Relaxed crystal structures

UIrGa5 (P4/mmm), relaxed in PBE:
{"group": "P4/mmm", "cell": {"a": 4.347, "c": 6.738}, "sites": [["U", "1a", 0, 0, 0], ["Ir", "1b", 0, 0, 0.5], ["Ga", "1c", 0.5, 0.5, 0], ["Ga", "4i", 0, 0.5, 0.2969]]}

U2IrGa3 (Pmma), relaxed in PBE:
{"group": "Pmma", "cell": {"a": 5.87, "b": 4.716, "c": 7.985}, "sites": [["U", "2a", 0, 0, 0], ["U", "2d", 0, 0.5, 0.5], ["Ir", "2e", 0.25, 0, 0.3254], ["Ga", "2e", 0.25, 0, 0.6604], ["Ga", "2f", 0.25, 0.5, 0.1706], ["Ga", "2f", 0.25, 0.5, 0.8361]]}

Th2IrGa3 (Pmma), no spin, relaxed in PBE:
{"group": "Pmma", "cell": {"a": 7.696, "b": 4.459, "c": 7.666}, "sites": [["Th", "2a", 0, 0, 0], ["Th", "2d", 0, 0.5, 0.5], ["Ir", "2e", 0.25, 0, 0.33], ["Ga", "2e", 0.25, 0, 0.6635], ["Ga", "2f", 0.25, 0.5, 0.1695], ["Ga", "2f", 0.25, 0.5, 0.836]]}

U2Ir3Zn14 (R-3m), relaxed in PBE:
{"group": "R-3m", "cell": {"a": 8.98, "c": 13.221}, "sites": [["U", "6c", 0, 0, 0.3244], ["Ir", "9d", 0.5, 0, 0.5], ["Zn", "6c", 0, 0, 0.1002], ["Zn", "18f", 0.2958, 0, 0], ["Zn", "18h", 0.4943, 0.5057, 0.1483]]}

UIrGe3 (I4mm), relaxed in PBE:
{"group": "I4mm", "cell": {"a": 4.374, "c": 10.105}, "sites": [["U", "2a", 0, 0, 0], ["Ir", "2a", 0, 0, 0.6607], ["Ge", "2a", 0, 0, 0.424], ["Ge", "4b", 0, 0.5, 0.2678]]}

U3IrSb4 (I-42d), relaxed in PBE:
{"group": "I-42d", "cell": {"a": 9.275, "c": 9.528}, "sites": [["U", "4a", 0, 0, 0], ["U", "8d", 0.3788, 0.25, 0.125], ["Ir", "4b", 0, 0, 0.5], ["Sb", "16e", 0.0802, 0.3241, 0.9689]]}

CaUIr2Ge6 (P4mm), relaxed in PBE:
{"group": "P4mm", "cell": {"a": 4.397, "c": 10.142}, "sites": [["U", "1a", 0, 0, 0], ["Ca", "1b", 0.5, 0.5, 0.5062], ["Ir", "1a", 0, 0, 0.66], ["Ir", "1b", 0.5, 0.5, 0.1548], ["Ge", "1a", 0, 0, 0.4239], ["Ge", "1b", 0.5, 0.5, 0.9205], ["Ge", "2c", 0.5, 0, 0.2648], ["Ge", "2c", 0.5, 0, 0.7654]]}

LaUIr2Si6 (P4mm), relaxed in PBE:
{"group": "P4mm", "cell": {"a": 4.231, "c": 9.864}, "sites": [["U", "1a", 0, 0, 0], ["La", "1b", 0.5, 0.5, 0.5024], ["Ir", "1a", 0, 0, 0.6595], ["Ir", "1b", 0.5, 0.5, 0.1539], ["Si", "1a", 0, 0, 0.4165], ["Si", "1b", 0.5, 0.5, 0.9161], ["Si", "2c", 0.5, 0, 0.2646], ["Si", "2c", 0.5, 0, 0.7714]]}

U3IrPt2Sn3 (P-62m), relaxed in PBE:
{"group": "P-62m", "cell": {"a": 7.393, "c": 4.176}, "sites": [["U", "3g", 0.5879, 0, 0.5], ["Sn", "3f", 0.2515, 0, 0], ["Pt", "2c", "1/3", "2/3", 0], ["Ir", "1b", 0, 0, 0.5]]}

U3IrPt2Sn3 (P-6), relaxed in PBE:
{"group": "P-6", "cell": {"a": 7.434, "c": 4.132}, "sites": [["U", "3k", 0.5752, 0.9879, 0.5], ["Sn", "3j", 0.2548, 0.0015, 0], ["Ir", "1c", "1/3", "2/3", 0], ["Pt", "1e", "2/3", "1/3", 0], ["Pt", "1b", 0, 0, 0.5]]}
